Relaxed structures: P21/c LaTaO4(001) on P42/mnm CoF2(100)

1 cell of LaTaO4(001) on 3 of CoF2(100), with [010] along [01-1]; the film is strained by +4.0% and +0.3% in the plane and −1.0% along its normal. The learned potential PET-MAD placed the film on the substrate, for up to three pairs of terminations. DFT then relaxed up to 6 Å on each side of the interface, with the rest of the substrate held and the rest of the film rigid, and the same atoms of each slab alone.

The interface (24 Co, 48 F, 10 La, 40 O and 10 Ta atoms), relaxed in r2SCAN+rVV10:
132
Lattice="3.1789 4.6316 0 -6.3578 4.6316 0 0 0 50.4" pbc="T T F"
F -0.003 1.695 6.781
F -3.181 6.327 6.781
F -0.003 6.327 6.781
Co -1.591 2.273 7.737
Co -4.77 6.904 7.737
Co -1.591 6.904 7.737
F -3.179 3.332 8.613
F 0 3.332 8.613
F -3.179 7.963 8.613
F -4.769 5.594 9.233
F -1.59 5.594 9.233
F 1.589 5.594 9.233
Co -0.001 0.003 10.114
Co -3.179 4.634 10.114
Co -0.001 4.634 10.114
F -4.77 3.704 11.013
F -1.591 3.704 11.013
F 1.588 3.704 11.013
F 0 1.393 11.549
F -3.179 6.025 11.549
F 0 6.025 11.549
Co -1.589 2.316 12.455
Co 1.589 2.316 12.455
Co -1.589 6.947 12.455
F -3.179 3.226 13.365
F 0 3.226 13.365
F -3.179 7.858 13.365
F -4.768 5.542 13.86
F -1.589 5.542 13.86
F 1.589 5.542 13.86
Co 0 0 14.77
Co -3.179 4.632 14.77
Co 0 4.632 14.77
F -4.768 3.721 15.681
F -1.589 3.721 15.681
F 1.589 3.721 15.681
F 0 1.405 16.176
F -3.179 6.037 16.176
F 0 6.037 16.176
Co -1.589 2.316 17.086
Co 1.589 2.316 17.086
Co -1.589 6.947 17.086
F -3.179 3.226 17.997
F 0 3.226 17.997
F -3.179 7.858 17.997
F -4.768 5.542 18.492
F -1.589 5.542 18.492
F 1.589 5.542 18.492
Co 0 0 19.402
Co -3.179 4.632 19.402
Co 0 4.632 19.402
F -4.784 3.717 20.28
F -1.594 3.679 20.256
F 1.61 3.697 20.32
F -0.01 1.383 20.837
F -3.168 6.039 20.855
F -0.011 5.988 20.878
Co -1.585 2.304 21.724
Co -1.61 7.023 21.719
Co -4.775 6.928 21.77
F -3.174 3.386 22.428
F 0 3.36 22.471
F -3.217 7.759 22.894
F -4.812 5.563 23.193
F -1.587 5.757 23.226
F -1.518 1.138 23.402
Co -3.222 4.727 23.918
Co 0.026 4.686 23.925
F -1.645 3.634 24.556
F 1.171 3.199 24.894
Co -3.127 7.542 24.884
F -4.243 3.295 24.964
O 0.059 5.554 25.656
La -0.778 1.803 25.779
O -3.656 5.817 25.756
O -2.896 8.953 26.35
Ta -4.024 4.264 26.846
O -2.159 3.999 27.172
Ta -0.467 5.226 27.418
O -1.297 7.066 27.498
O 0.172 3.267 27.59
O 1.334 5.66 27.935
La -3.959 7.728 28.152
O -4.287 5.215 28.473
O -1.019 5.186 29.384
La -1.338 2.698 29.613
O -3.297 9.036 29.964
O 0.971 2.282 30.255
O -3.915 3.233 30.521
Ta -4.732 5.023 30.494
O -3.074 6.011 31.118
Ta -1.123 5.926 31.206
O 0.898 5.982 31.411
O -0.953 4.064 31.708
La 1.817 3.807 31.957
O -5.387 4.8 32.328
O -1.184 6.477 33.108
La -2.027 2.826 33.479
O 0.723 2.58 33.728
O 2.063 5.283 34.019
Ta -5.449 5.348 34.228
O -3.502 5.27 34.318
O -2.641 8.079 34.903
Ta -1.863 6.281 34.983
O -1.223 4.341 35.203
O -0.069 6.781 35.483
La 1.076 3.952 35.775
O 0.898 1.437 36.111
O -2.403 6.148 36.893
La -2.588 3.633 37.229
O 1.748 5.428 37.522
O -0.289 3.241 37.797
Ta 0.361 1.303 38.019
O -5.215 4.136 38.103
Ta -2.41 6.855 38.7
O -4.349 6.994 38.664
O -0.403 6.909 38.96
O -2.298 5.033 39.296
La 0.592 4.74 39.523
O -0.298 1.136 39.889
O -2.452 7.575 40.615
La -3.256 3.735 41.121
O -0.615 3.562 41.277
O 0.727 6.154 41.573
Ta -0.397 1.679 41.968
O -4.835 6.301 41.997
Ta -3.051 7.247 42.334
O 2.399 4.351 42.608
O -2.478 5.356 42.62
O -1.429 7.651 43.122
La -0.304 4.88 43.194
O -0.65 2.514 43.608

The strained slab of P21/c LaTaO4(001) alone (10 La, 40 O and 10 Ta atoms), relaxed in r2SCAN+rVV10:
60
Lattice="3.1789 4.6316 0 -6.3578 4.6316 0 0 0 32" pbc="T T F"
O 0.312 5.477 6.995
La -0.697 1.75 7.438
O -4.438 6.232 7.554
O -2.906 8.975 7.911
O -2.232 4.358 7.97
Ta -4.139 4.523 8.286
Ta -0.516 5.343 8.646
O -1.194 7.17 8.707
O -0.023 3.351 9.02
O 1.298 5.73 9.358
La -4.068 7.731 9.517
O -4.048 5.195 10.005
O -1.084 5.252 10.735
La -1.393 2.769 11.06
O -3.266 9.013 11.342
O 0.935 2.274 11.645
Ta -4.741 5.019 11.93
O -3.907 3.235 11.981
O -3.089 6.014 12.521
Ta -1.139 5.929 12.61
O 0.883 5.985 12.815
O -0.969 4.066 13.112
La 1.801 3.809 13.361
O -5.402 4.803 13.732
O -1.199 6.48 14.512
La -2.043 2.829 14.883
O 0.707 2.583 15.132
O 2.048 5.285 15.422
Ta -5.464 5.35 15.631
O -3.517 5.272 15.722
O -2.657 8.082 16.306
Ta -1.879 6.284 16.387
O -1.238 4.344 16.606
O -0.085 6.784 16.887
La 1.061 3.955 17.179
O 0.883 1.439 17.515
O -2.418 6.15 18.297
La -2.604 3.635 18.633
O 1.733 5.431 18.926
O -0.305 3.244 19.201
Ta 0.346 1.306 19.423
O -5.231 4.139 19.507
Ta -2.425 6.858 20.104
O -4.364 6.997 20.067
O -0.419 6.911 20.364
O -2.313 5.036 20.699
La 0.577 4.743 20.927
O -0.314 1.139 21.292
O -2.467 7.577 22.019
La -3.271 3.738 22.524
O -0.63 3.565 22.68
O 0.712 6.156 22.976
Ta -0.412 1.681 23.372
O -4.85 6.303 23.4
Ta -3.067 7.25 23.737
O 2.383 4.354 24.011
O -2.493 5.359 24.023
O -1.445 7.654 24.526
La -0.319 4.882 24.597
O -0.665 2.516 25.012
